Relaxed point defects in C2B7N7 (Cm)

Each is one defect in a periodic cell, named by the atoms that it adds and removes. Nearby atoms may have rearranged, and its site needn't be the most stable one. Unless it was free, the lattice is the bulk crystal's, which may come from another functional.

One C vacancy (B63C17N63, charge +1, atomic moments summing to 0.7 μB), loosely relaxed in r2SCAN+rVV10:
143
Lattice="3.8211 0 7.834 -8.8023 0 4.1344 1.9105 -14.9845 3.917" pbc="T T T"
N -0.584 -2.369 1.424
C -0.829 -1.135 2.002
B -0.858 -3.662 2.095
C -1.379 -1.001 3.34
N -1.419 -6.182 3.396
N -1.411 -3.647 3.41
N -4.946 -1.259 3.464
B -1.694 -9.965 4.047
B 1.892 -10.009 3.963
B 1.884 -7.52 3.967
B 1.885 -5.02 3.967
B 1.902 -2.511 3.975
B -1.672 -2.368 4.044
B 1.916 -0.004 3.987
B -1.694 -7.448 4.052
B -5.258 -5.02 4.104
B -1.686 -4.926 4.06
B -5.239 -2.511 4.117
B -5.219 -0.005 4.132
C 1.376 -14.954 5.157
N 1.362 -12.526 5.208
N 1.338 -10.065 5.305
N 1.329 -7.548 5.301
N 1.329 -5.032 5.299
N 1.351 -2.517 5.308
N 1.366 -0.005 5.319
N -2.228 -12.479 5.382
N -2.247 -9.966 5.379
N -5.816 -7.521 5.43
N -2.251 -7.453 5.381
N -5.816 -5.018 5.435
N -2.244 -4.937 5.385
N -5.797 -2.512 5.448
N -2.238 -2.409 5.379
N -5.777 -0.003 5.461
C 1.144 -13.728 5.705
B -2.49 -13.737 6.049
B 1.067 -11.314 5.964
B -2.515 -11.224 6.042
B 1.062 -8.806 5.966
B -2.525 -8.712 6.044
B 1.056 -6.29 5.961
B -2.523 -6.203 6.049
B 1.066 -3.774 5.964
B 1.094 -1.26 5.98
C -2.505 -1.208 5.997
B -6.087 -8.767 6.098
B -6.091 -6.27 6.1
B -6.081 -3.765 6.106
B -2.52 -3.698 6.056
B -6.055 -1.256 6.122
N 0.519 -11.469 7.295
N 0.508 -8.855 7.292
N 0.5 -6.306 7.29
N 0.508 -3.78 7.294
N 0.534 -1.263 7.309
C -3.058 -1.216 7.296
N -3.032 -13.734 7.386
N -6.628 -11.23 7.403
N -3.073 -11.226 7.372
N -6.643 -8.767 7.434
N -3.085 -8.718 7.374
N -6.647 -6.272 7.434
N -3.081 -6.217 7.379
N -6.641 -3.766 7.437
N -3.075 -3.736 7.376
N -6.619 -1.258 7.451
B 3.8 -12.48 7.894
B 0.242 -10.136 7.95
B 3.782 -9.968 7.892
B 0.231 -7.573 7.948
B 3.785 -7.461 7.905
B 3.792 -4.962 7.919
B 3.8 -2.458 7.889
C -3.328 -0.015 7.941
C 0.244 -14.765 7.958
B 0.232 -12.761 7.99
B -6.881 -12.479 8.001
B -3.331 -12.482 8.042
B -3.355 -9.973 8.036
B -3.358 -7.47 8.043
B 0.229 -5.041 7.952
B -3.35 -2.496 8.023
B 0.244 -2.519 7.962
B 0.255 -0.006 7.974
B -3.355 -4.979 8.051
N 3.238 -12.477 9.222
N 3.224 -9.962 9.222
N 3.228 -7.443 9.234
C -0.314 -14.957 9.254
N -0.329 -12.594 9.305
N -0.316 -10.077 9.27
N -0.328 -7.551 9.273
N -0.329 -5.032 9.28
N 3.237 -4.914 9.251
N -0.308 -2.517 9.295
C -3.885 -0.009 9.267
N -0.302 -0.005 9.303
N -3.892 -12.479 9.371
N -3.913 -9.969 9.367
N -3.915 -7.46 9.375
N -3.912 -4.951 9.383
N -3.91 -2.45 9.361
B 2.995 -13.736 9.897
B 2.959 -11.221 9.884
B -0.596 -8.801 9.931
B 2.953 -8.705 9.89
B -0.604 -6.287 9.938
B 2.96 -6.185 9.903
B -0.595 -3.773 9.948
C -0.614 -13.779 9.966
B -4.15 -13.736 10.041
B -0.599 -11.302 9.951
B -4.178 -11.226 10.032
B -4.188 -8.716 10.036
B -4.186 -6.21 10.047
B -0.573 -1.259 9.966
C -4.163 -1.222 9.955
B -4.188 -3.706 10.057
C -1.153 -13.773 11.232
N 2.437 -13.733 11.227
N 2.406 -11.221 11.217
N 2.397 -8.705 11.22
N -1.159 -11.258 11.272
N -1.157 -8.771 11.259
N -1.163 -6.273 11.267
N -1.156 -3.767 11.278
C -4.704 -1.205 11.258
N -4.715 -13.733 11.369
N -4.746 -11.223 11.359
N -4.747 -8.713 11.367
N -4.74 -6.206 11.381
N -4.738 -3.713 11.39
B -1.44 -12.485 11.936
B 2.143 -12.48 11.883
B -1.431 -10.005 11.927
B -1.436 -7.52 11.931
N -1.997 -12.527 13.257
N -1.987 -10.016 13.254
C -2.245 -13.769 13.844
B -2.261 -11.256 13.918
C -2.783 -13.765 15.135
C -3.048 -14.971 15.782

One C vacancy (B63C17N63, charge -1, atomic moments summing to 0.5 μB), loosely relaxed in r2SCAN+rVV10:
143
Lattice="3.8211 0 7.834 -8.8023 0 4.1344 1.9105 -14.9845 3.917" pbc="T T T"
N -0.619 -2.368 1.427
C -0.878 -1.105 2.039
B -0.891 -3.644 2.088
C -1.421 -1.037 3.349
N -1.437 -6.184 3.398
N -1.443 -3.661 3.41
N -4.928 -1.258 3.468
B 1.901 -9.984 3.944
B 1.881 -7.506 3.953
B 1.879 -5.01 3.953
B 1.906 -2.502 3.972
B -1.708 -2.377 4.048
B -1.683 -9.968 4.056
B -1.701 -7.449 4.057
B -5.252 -5.02 4.089
B -1.711 -4.926 4.063
B -5.223 -2.507 4.116
B -5.187 -0.001 4.145
C 1.328 -14.881 5.24
N 1.37 -12.481 5.169
N 1.344 -10.021 5.265
N 1.32 -7.532 5.284
N 1.319 -5.024 5.284
N 1.349 -2.513 5.303
N 1.373 -0.002 5.323
N -2.21 -12.479 5.392
N -2.23 -9.965 5.39
N -5.806 -7.511 5.412
N -2.254 -7.451 5.389
N -5.813 -5.013 5.422
N -2.265 -4.932 5.394
N -5.781 -2.508 5.447
N -2.268 -2.412 5.388
N -5.747 0 5.475
C 1.073 -13.628 5.858
B 1.073 -11.284 5.912
B 1.053 -8.8 5.949
B 1.045 -6.284 5.946
B 1.058 -3.768 5.955
B 1.092 -1.254 5.979
C -2.533 -1.187 6.009
B -2.461 -13.737 6.063
B -2.481 -11.228 6.061
B -6.075 -8.755 6.088
B -2.513 -8.715 6.054
B -6.088 -6.263 6.084
B -2.532 -6.198 6.054
B -6.075 -3.757 6.098
B -2.543 -3.68 6.065
B -6.029 -1.249 6.131
N 0.534 -11.527 7.202
B 0.485 -13.283 7.286
N 0.496 -8.891 7.272
N 0.489 -6.32 7.274
N 0.501 -3.785 7.285
N 0.537 -1.264 7.309
C -3.077 -1.208 7.313
N -3.011 -13.734 7.396
N -6.614 -11.205 7.401
N -3.036 -11.223 7.391
N -6.633 -8.74 7.415
N -3.07 -8.714 7.386
N -6.65 -6.258 7.417
N -3.09 -6.212 7.386
N -6.639 -3.759 7.429
N -3.098 -3.726 7.392
N -6.597 -1.253 7.458
B 3.841 -14.983 7.912
B 3.826 -12.479 7.91
B 0.234 -10.244 7.916
B 3.797 -9.97 7.903
B 0.224 -7.609 7.925
B 3.778 -7.458 7.906
B 0.224 -5.051 7.936
B 3.766 -4.951 7.921
B 3.764 -2.442 7.917
C 0.207 -14.773 7.954
B -6.881 -12.457 8.013
B -3.371 -2.474 8.043
B 0.247 -2.52 7.959
C -3.343 0 7.973
B 0.263 -0.005 7.979
B -3.274 -12.483 8.067
B -3.322 -9.975 8.053
B -3.354 -7.467 8.052
B -3.37 -4.969 8.058
N 3.271 -12.475 9.239
N 3.235 -9.961 9.232
N 3.218 -7.442 9.236
N 3.208 -4.914 9.249
C -0.349 -14.949 9.257
N -0.407 -12.599 9.329
N -0.33 -10.113 9.252
N -0.33 -7.567 9.254
N -0.33 -5.04 9.266
N -0.3 -2.522 9.292
N -0.289 -0.007 9.309
N -3.844 -12.476 9.394
N -3.883 -9.966 9.384
N -3.914 -7.456 9.384
N -3.929 -4.944 9.391
N -3.932 -2.437 9.39
B 2.998 -13.733 9.902
B 2.968 -11.224 9.894
B -0.592 -8.838 9.9
B 2.951 -8.707 9.894
B -0.602 -6.302 9.918
B 2.94 -6.182 9.902
B -0.589 -3.776 9.94
C -0.649 -13.731 9.961
B -0.629 -11.358 9.954
B -4.175 -8.716 10.047
B -0.552 -1.259 9.97
C -4.189 -1.199 10.005
B -4.108 -13.732 10.061
B -4.139 -11.226 10.052
B -4.197 -6.202 10.052
B -4.21 -3.689 10.069
N 2.442 -13.734 11.232
N 2.421 -11.219 11.228
N -1.147 -8.778 11.243
N 2.398 -8.703 11.226
C -1.177 -13.775 11.268
N -1.166 -11.254 11.299
N -1.16 -6.275 11.251
N -1.149 -3.768 11.271
C -4.734 -1.176 11.307
N -4.68 -13.729 11.387
N -4.708 -11.22 11.378
N -4.739 -8.71 11.376
N -4.756 -6.201 11.383
N -4.766 -3.703 11.399
C 5.719 -14.933 11.725
B 2.156 -12.482 11.891
B -1.422 -10.008 11.932
B -1.426 -7.527 11.91
B -1.444 -12.488 11.959
C -1.986 -14.983 13.223
N -1.993 -12.52 13.288
N -1.972 -10.002 13.26
C -2.25 -13.759 13.882
B -2.248 -11.245 13.929
C -2.79 -13.752 15.171

One N vacancy (B63C18N62, charge +1), loosely relaxed in r2SCAN+rVV10:
143
Lattice="3.8211 0 7.834 -8.8023 0 4.1344 1.9105 -14.9845 3.917" pbc="T T T"
C -0.563 0 1.298
N -0.589 -2.456 1.371
C -0.85 -1.218 1.978
B -0.869 -3.724 2.051
C -1.404 -1.213 3.281
N -1.42 -6.242 3.376
N -1.425 -3.749 3.375
N -4.929 -1.232 3.517
B 1.882 -12.486 3.948
C -1.678 0 3.926
B -1.687 -9.994 4.038
B 1.879 -9.986 3.97
B -1.693 -7.494 4.039
B 1.878 -7.491 3.968
B -1.696 -4.998 4.041
B 1.886 -4.992 3.97
B -1.702 -2.498 4.015
B 1.926 -2.49 3.974
B 1.952 -0.001 4.009
B -5.254 -4.994 4.117
B -5.21 -2.502 4.129
B -5.177 0.001 4.172
N 1.322 -12.529 5.287
N 1.322 -10.01 5.299
N 1.321 -7.498 5.297
N 1.327 -4.991 5.296
N 1.365 -2.488 5.301
C -2.256 -0.001 5.273
N 1.39 -0.001 5.319
N -2.218 -12.497 5.396
N -2.244 -9.992 5.37
N -5.819 -7.493 5.443
N -2.25 -7.487 5.369
N -5.809 -4.979 5.446
N -2.255 -4.975 5.37
N -2.274 -2.457 5.351
N -5.76 -2.456 5.459
C 1.061 -13.767 5.894
B 1.042 -11.261 5.967
B -2.501 -11.241 6.04
B 1.047 -8.751 5.963
B -2.52 -8.74 6.034
B -2.524 -6.235 6.036
B 1.048 -6.245 5.961
B -2.537 -3.725 6.037
B 1.066 -3.74 5.964
C -2.535 -1.219 5.956
B 1.105 -1.246 5.987
B -2.464 -13.749 6.07
B -6.093 -8.747 6.109
B -6.091 -6.239 6.109
B -6.067 -3.732 6.121
B -5.999 -1.232 6.137
C 0.507 -13.772 7.197
N 0.487 -11.236 7.292
N 0.491 -8.743 7.292
N 0.49 -6.241 7.29
N 0.504 -3.738 7.296
C -3.085 -1.213 7.262
N 0.544 -1.248 7.315
N -3.016 -13.752 7.434
N -6.648 -11.235 7.44
N -3.056 -11.244 7.375
N -6.649 -8.741 7.438
N -3.077 -8.744 7.366
N -6.648 -6.239 7.437
N -3.079 -6.242 7.366
N -6.626 -3.734 7.44
N -3.09 -3.75 7.363
N -6.56 -1.222 7.438
B 0.21 -12.487 7.931
B 3.838 -12.495 7.89
B 3.797 -9.993 7.887
B 3.79 -7.495 7.885
B 3.789 -4.999 7.888
B 3.792 -2.499 7.866
C -3.348 0 7.914
B -3.298 -12.482 8.046
B -3.341 -9.991 8.034
B 0.216 -9.987 7.957
B -3.351 -7.493 8.031
B 0.217 -7.491 7.956
B -3.355 -4.998 8.033
B 0.222 -4.991 7.956
B -3.364 -2.499 8.006
B 0.246 -2.49 7.975
B 0.273 -0.001 7.983
N 3.277 -12.498 9.217
N 3.239 -9.995 9.214
N 3.232 -7.486 9.213
N 3.232 -4.974 9.216
N -0.362 -12.529 9.267
N -0.343 -10.01 9.286
N -0.339 -7.498 9.286
N -0.335 -4.992 9.288
N -3.918 -2.458 9.347
N -0.31 -2.488 9.313
C -3.901 -0.001 9.27
N -0.284 -0.001 9.321
N -3.848 -12.528 9.376
N -3.897 -10.006 9.363
N -3.907 -7.493 9.36
N -3.91 -4.978 9.362
C -0.623 -13.766 9.873
B 3.016 -13.739 9.904
B 2.978 -11.246 9.881
B 2.96 -8.74 9.877
B 2.958 -6.234 9.88
B -4.155 -11.253 10.039
B -0.625 -11.259 9.953
B -4.179 -8.746 10.026
B -0.613 -8.75 9.953
B -4.182 -6.239 10.027
B -0.611 -6.245 9.952
B -4.188 -3.727 10.031
B -0.593 -3.744 9.958
C -4.172 -1.219 9.956
B -0.554 -1.237 9.988
B -4.087 -13.753 10.054
C -1.173 -13.772 11.178
N 2.455 -13.739 11.232
N 2.415 -11.247 11.212
N 2.402 -8.744 11.206
N -1.178 -11.236 11.279
N -1.169 -8.743 11.283
N -1.168 -6.242 11.283
N -1.149 -3.74 11.293
C -4.707 -1.214 11.267
N -4.649 -13.763 11.355
N -4.714 -11.251 11.357
N -4.737 -8.747 11.353
N -4.738 -6.244 11.356
N -4.737 -3.75 11.358
B -1.453 -12.486 11.922
B 2.158 -12.496 11.891
B -1.444 -9.987 11.949
B -1.442 -7.492 11.948
C -4.974 0 11.916
N -2.007 -12.527 13.263
N -1.999 -10.008 13.278
C -2.261 -13.766 13.872
B -2.278 -11.258 13.947
C -2.796 -13.772 15.183

One N vacancy (B63C18N62, charge -1), loosely relaxed in r2SCAN+rVV10:
143
Lattice="3.8211 0 7.834 -8.8023 0 4.1344 1.9105 -14.9845 3.917" pbc="T T T"
N -0.592 -2.422 1.37
B -0.863 -3.692 2.046
C -0.853 -1.171 1.979
C -1.392 -1.181 3.282
N -1.414 -6.221 3.372
N -1.414 -3.723 3.374
N -4.928 -1.264 3.47
B 1.849 -12.486 3.938
B -1.675 -7.48 4.039
B 1.862 -7.512 3.967
B -1.686 -4.973 4.038
B 1.875 -5.02 3.967
B -1.685 -2.465 4.018
B 1.911 -2.516 3.979
B 1.937 -0.012 3.99
B -1.63 -9.986 4.059
B -5.255 -5.021 4.113
B -5.227 -2.511 4.124
B -5.207 -0.008 4.135
B 1.788 -10 4.187
C 1.332 -14.938 5.201
N 1.305 -12.45 5.267
N 1.296 -7.585 5.272
N 1.319 -5.05 5.295
N 1.358 -2.531 5.31
N 1.38 -0.019 5.319
N -2.206 -12.488 5.383
N -2.232 -9.98 5.374
N -2.236 -7.47 5.37
N -5.815 -5.021 5.442
N -2.243 -4.954 5.368
N -2.245 -2.43 5.359
N -5.831 -7.533 5.476
N -5.784 -2.515 5.455
N -5.763 -0.009 5.464
B 1.023 -8.932 5.843
C 1.052 -13.695 5.884
B 1.103 -11.088 5.876
B 1.036 -6.325 5.948
B -2.492 -11.235 6.041
B -2.507 -8.73 6.035
B -2.514 -6.217 6.032
B 1.066 -3.788 5.965
B -2.52 -3.698 6.036
B 1.107 -1.27 5.983
C -2.505 -1.184 5.969
B -2.464 -13.743 6.054
B -6.099 -6.271 6.114
B -6.077 -3.766 6.11
B -6.04 -1.257 6.127
B -6.117 -8.787 6.177
C 0.518 -13.728 7.194
N 0.521 -11.183 7.243
N 0.48 -8.807 7.224
N 0.483 -6.287 7.278
N 0.508 -3.78 7.296
N 0.55 -1.269 7.313
C -3.053 -1.19 7.272
N -3.025 -13.741 7.383
N -3.057 -11.235 7.369
N -3.07 -8.729 7.364
N -6.661 -6.262 7.434
N -3.074 -6.225 7.361
N -6.639 -3.769 7.439
N -3.075 -3.73 7.362
N -6.718 -11.211 7.513
N -6.679 -8.781 7.519
N -6.595 -1.267 7.459
C 0.251 -14.943 7.844
B 3.837 -12.491 7.9
B 0.238 -12.434 7.903
B 3.823 -9.986 7.893
B 0.217 -7.552 7.909
B 3.804 -7.48 7.885
B 3.792 -4.975 7.883
B 3.787 -2.471 7.864
B -3.319 -12.491 8.041
B -3.331 -9.984 8.035
B 0.207 -9.996 7.953
B -3.347 -7.48 8.027
B -3.35 -4.978 8.027
B 0.223 -5.034 7.952
B -3.35 -2.476 8.008
B 0.256 -2.518 7.967
B 0.279 -0.012 7.98
C -0.312 -14.952 9.195
N 3.27 -12.492 9.224
N 3.261 -9.981 9.221
N 3.242 -7.468 9.213
N 3.235 -4.951 9.213
N -0.334 -12.499 9.265
N -0.345 -10.016 9.292
N -0.337 -7.537 9.263
N -0.333 -5.03 9.286
N -0.299 -2.522 9.298
N -3.913 -2.441 9.344
N -0.277 -0.013 9.31
N -3.868 -12.487 9.373
N -3.863 -9.979 9.373
N -3.899 -7.471 9.359
N -3.907 -4.958 9.357
C -0.596 -13.738 9.882
B 3.014 -13.749 9.897
B 2.992 -11.239 9.888
B 2.98 -8.728 9.883
B -0.609 -6.287 9.944
B 2.965 -6.215 9.877
B -4.129 -13.742 10.045
B -0.617 -11.254 9.966
B -4.146 -11.234 10.036
B -0.616 -8.77 9.959
B -4.162 -8.73 10.03
B -4.178 -6.218 10.023
B -0.591 -3.771 9.956
B -4.187 -3.702 10.025
B -0.552 -1.262 9.973
C -4.18 -1.198 9.959
C -1.148 -13.742 11.195
N 2.457 -13.746 11.227
N 2.43 -11.24 11.212
N 2.422 -8.727 11.21
N -1.172 -11.231 11.299
N -1.169 -8.759 11.299
N -1.168 -6.278 11.285
N -1.15 -3.77 11.287
C -4.725 -1.194 11.26
N -4.68 -13.744 11.377
N -4.676 -11.237 11.377
N -4.702 -8.729 11.366
N -4.732 -6.224 11.354
N -4.74 -3.728 11.353
C -1.416 -14.96 11.838
B 2.173 -12.493 11.885
B -1.455 -12.469 11.954
B -1.448 -9.996 11.979
B -1.449 -7.522 11.972
C -1.987 -14.967 13.186
N -2.026 -12.506 13.298
N -2.01 -10.018 13.314
C -2.276 -13.756 13.875
B -2.32 -11.24 14.013
C -2.827 -13.755 15.175
C -3.093 -14.965 15.829

One interstitial B atom (B64C18N63, charge +1), loosely relaxed in r2SCAN+rVV10:
145
Lattice="3.8211 0 7.834 -8.8023 0 4.1344 1.9105 -14.9845 3.917" pbc="T T T"
C -0.673 -0.001 1.248
N -0.647 -2.455 1.346
C -0.945 -1.218 1.935
B -0.877 -3.717 2.043
C -1.505 -1.212 3.225
N -1.362 -6.227 3.396
N -1.421 -3.739 3.374
N -5.057 -1.252 3.409
B 1.835 -12.485 3.934
B -1.637 -9.976 4.048
B 1.901 -9.994 3.97
B 1.93 -7.501 3.981
B 1.928 -5.003 3.976
B -1.725 -2.487 3.983
B 1.925 -2.501 3.969
B -1.628 -7.478 4.062
B -5.225 -5.007 4.119
B -1.651 -4.985 4.056
B -5.273 -2.508 4.103
N -2.29 -12.481 5.335
N 1.263 -12.525 5.263
N 1.344 -10.016 5.299
N 1.377 -7.511 5.313
N 1.377 -5.006 5.309
N 1.381 -2.504 5.303
N 1.36 0.001 5.294
N -2.199 -9.978 5.377
N -2.185 -7.468 5.392
N -5.775 -5.005 5.449
N -2.193 -4.952 5.395
N -5.792 -2.501 5.441
N -2.243 -2.43 5.357
N -5.822 0.001 5.426
N -5.768 -7.51 5.457
C 0.966 -13.764 5.848
C -2.495 -1.209 5.93
B -2.665 -13.693 5.989
B 1.033 -11.262 5.956
B -2.508 -11.223 6.029
B 1.095 -8.761 5.976
B -2.465 -8.724 6.048
B 1.108 -6.258 5.976
B 1.107 -3.753 5.967
B 1.106 -1.25 5.961
B -6.046 -8.76 6.121
B -6.044 -6.256 6.118
B -2.461 -6.218 6.057
B -6.056 -3.754 6.111
B -2.47 -3.712 6.068
B -6.08 -1.248 6.104
C 0.406 -13.768 7.138
N -3.145 -13.731 7.324
N 0.488 -11.243 7.287
N 0.547 -8.755 7.312
N 0.554 -6.255 7.309
N 0.539 -3.754 7.298
N 0.52 -1.259 7.28
N -6.655 -11.241 7.43
N -3.061 -11.228 7.358
N -6.605 -8.75 7.448
N -3.025 -8.724 7.375
N -6.598 -6.254 7.448
N -3.024 -6.225 7.382
N -6.607 -3.754 7.44
N -3 -3.731 7.4
N -6.611 -1.25 7.438
C -2.804 -1.191 7.356
C 0.121 -14.981 7.78
B 3.825 -14.981 7.884
B 0.183 -12.494 7.898
B 3.837 -12.48 7.885
B 3.841 -9.979 7.891
B 3.842 -7.479 7.898
B 3.81 -4.987 7.891
B 0.236 -2.504 7.939
B 3.745 -2.496 7.85
B -3.416 -14.983 8
B -3.36 -12.474 8.016
B -3.313 -9.974 8.034
B 0.259 -9.997 7.97
B -3.3 -7.477 8.046
B 0.282 -7.503 7.977
B 0.272 -5.005 7.967
B -1.853 0.001 8.034
B -3.301 -4.986 8.054
B -3.225 -2.491 8.074
C -0.402 -14.982 9.121
N -0.728 0.001 9.12
N 3.294 -12.477 9.219
N 3.29 -9.973 9.224
N 3.289 -7.47 9.229
N 3.254 -4.964 9.22
N -0.334 -12.549 9.272
N -0.283 -10.027 9.308
N -0.273 -7.513 9.308
N -0.29 -5.005 9.295
N -0.381 -2.501 9.254
C -4.05 0.001 9.273
N -3.879 -12.48 9.355
N -3.862 -9.975 9.364
N -3.856 -7.471 9.373
N -3.866 -4.963 9.375
N -3.9 -2.445 9.352
C -0.583 -13.77 9.846
B 3.019 -13.731 9.876
B 3.019 -11.227 9.883
B 3.019 -8.723 9.893
B 3.006 -6.221 9.894
B -0.599 -3.76 9.947
B -0.757 -1.289 9.907
B -4.167 -13.732 10.018
B -0.559 -11.266 9.983
B -4.143 -11.227 10.026
B -0.551 -8.762 9.975
B -4.132 -8.725 10.035
B -0.555 -6.259 9.967
B -4.137 -6.222 10.04
B -4.176 -3.713 10.03
C -4.259 -1.215 9.958
N 2.432 -13.723 11.195
N 2.452 -11.228 11.213
N 2.465 -8.725 11.225
C -4.801 -1.212 11.248
C -0.891 -13.792 11.272
N -1.087 -11.251 11.316
N -1.114 -8.755 11.299
N -1.115 -6.256 11.294
N -1.152 -3.753 11.276
N -4.746 -3.741 11.348
N -4.699 -13.73 11.352
N -4.694 -11.227 11.355
N -4.686 -8.727 11.365
N -4.695 -6.228 11.367
B 1.996 -14.982 11.736
C 5.622 -14.981 11.671
C -1.494 -14.983 11.906
B 2.148 -12.478 11.854
B -1.311 -12.491 11.99
B -1.388 -9.996 11.969
B -1.39 -7.503 11.963
N -1.987 -12.536 13.268
N -1.952 -10.019 13.29
C -2.346 -13.766 13.874
B -2.263 -11.267 13.946
C -2.888 -13.768 15.163

One interstitial B atom (B64C18N63, charge +3), loosely relaxed in r2SCAN+rVV10:
145
Lattice="3.8211 0 7.834 -8.8023 0 4.1344 1.9105 -14.9845 3.917" pbc="T T T"
N -0.631 -2.442 1.341
C -0.897 -1.228 1.911
B -0.902 -3.731 2.033
C -1.542 -1.237 3.201
N -1.398 -6.232 3.386
N -1.444 -3.747 3.366
N -4.952 -1.242 3.471
C -1.854 -0.041 3.818
B 1.822 -2.505 3.944
B 1.933 -9.985 3.998
B 1.907 -7.494 3.993
B 1.878 -5.001 3.979
B -1.75 -2.528 3.997
B -1.656 -9.969 4.062
B -1.669 -7.482 4.057
B -5.25 -4.995 4.129
B -1.683 -5.005 4.052
B -5.242 -2.496 4.129
C 1.363 -14.983 5.192
N 1.436 -12.548 5.341
N 1.392 -10.019 5.338
N 1.354 -7.503 5.323
N 1.325 -4.996 5.31
N 1.235 -2.49 5.269
N -2.188 -12.476 5.4
N -2.217 -9.975 5.385
N -2.227 -7.475 5.382
N -2.228 -4.968 5.381
N -2.205 -2.452 5.378
N -5.809 -7.498 5.461
N -5.808 -4.994 5.459
N -5.8 -2.492 5.461
C 1.194 -13.763 5.914
B 0.892 -1.296 5.94
B 1.14 -11.25 6.014
B -2.503 -8.724 6.049
B 1.092 -8.749 5.993
B 1.066 -6.252 5.983
B -2.502 -6.232 6.049
B 1.027 -3.76 5.968
C -2.405 -1.248 6.016
B -2.48 -13.723 6.06
B -2.485 -11.218 6.056
B -6.076 -8.746 6.129
B -6.081 -6.248 6.126
B -6.087 -3.749 6.116
B -2.497 -3.74 6.061
B -6.073 -1.243 6.108
C 0.691 -13.79 7.299
N 0.551 -11.244 7.328
N 0.518 -8.746 7.313
N 0.507 -6.245 7.31
N 0.487 -3.743 7.299
C -2.984 -1.215 7.286
N 0.455 -1.24 7.283
N -3.015 -13.727 7.395
N -3.046 -11.227 7.38
N -3.063 -8.727 7.374
N -3.056 -6.232 7.376
N -6.671 -3.742 7.439
N -3.045 -3.745 7.378
N -6.708 -1.24 7.422
N -6.61 -11.239 7.461
N -6.617 -8.746 7.466
N -6.636 -6.245 7.456
B 3.691 -14.972 7.777
B 3.785 -2.496 7.833
B 3.804 -12.46 7.881
B 3.822 -9.966 7.901
B 3.81 -7.476 7.898
B 3.791 -4.991 7.884
B -3.313 -14.977 8.049
B -3.309 -12.472 8.048
B 0.265 -12.457 7.98
B -3.332 -9.973 8.04
B 0.235 -9.975 7.979
B -3.336 -7.482 8.042
B 0.232 -7.492 7.977
B -3.33 -4.999 8.045
B 0.225 -5.002 7.974
B -3.32 -2.505 8.013
B 0.212 -2.506 7.97
B -6.855 -12.486 8.091
B 1.383 -14.674 8.607
N 2.782 -14.962 9.031
C -0.117 -14.967 9.243
N 3.246 -12.473 9.222
N 3.278 -9.971 9.235
N 3.255 -7.47 9.228
N 3.223 -4.959 9.212
N -0.357 -12.504 9.288
N -0.351 -9.999 9.289
N -0.332 -7.495 9.301
N -0.326 -4.994 9.302
N -3.904 -2.451 9.34
N -0.318 -2.492 9.303
N -3.868 -14.976 9.382
N -3.865 -12.475 9.38
N -3.887 -9.974 9.37
N -3.892 -7.472 9.37
N -3.894 -4.965 9.366
C -0.584 -13.71 9.906
B 2.904 -13.66 9.901
B 3.008 -11.203 9.908
B 2.993 -8.717 9.9
B 2.97 -6.226 9.888
C -4.159 -1.222 9.936
B -4.138 -13.722 10.031
B -4.15 -11.218 10.034
B -0.648 -11.221 9.964
B -4.163 -8.721 10.036
B -0.619 -8.737 9.964
B -4.166 -6.226 10.034
B -0.604 -6.246 9.969
B -0.598 -3.75 9.969
B -4.179 -3.726 10.027
B -0.595 -1.246 9.97
C -1.127 -13.751 11.186
N 2.428 -13.726 11.226
N 2.457 -11.226 11.234
N 2.435 -8.727 11.226
C -4.723 -1.21 11.237
N -1.197 -11.222 11.281
N -1.174 -8.736 11.291
N -1.159 -6.241 11.298
N -4.744 -3.74 11.347
N -1.148 -3.741 11.299
N -4.75 -13.724 11.355
N -4.716 -11.225 11.366
N -4.716 -8.724 11.368
N -4.725 -6.227 11.363
C -1.367 -14.977 11.846
B 2.124 -14.978 11.893
B -1.451 -12.463 11.922
B 2.178 -12.46 11.91
B -1.452 -9.969 11.958
B -1.438 -7.487 11.964
C -1.953 -14.98 13.169
N 1.601 -14.977 13.222
N -1.997 -12.521 13.264
N -1.992 -10.005 13.29
C -2.239 -13.752 13.86
B -2.257 -11.247 13.958
C -2.777 -13.765 15.17
C -3.057 -14.979 15.806
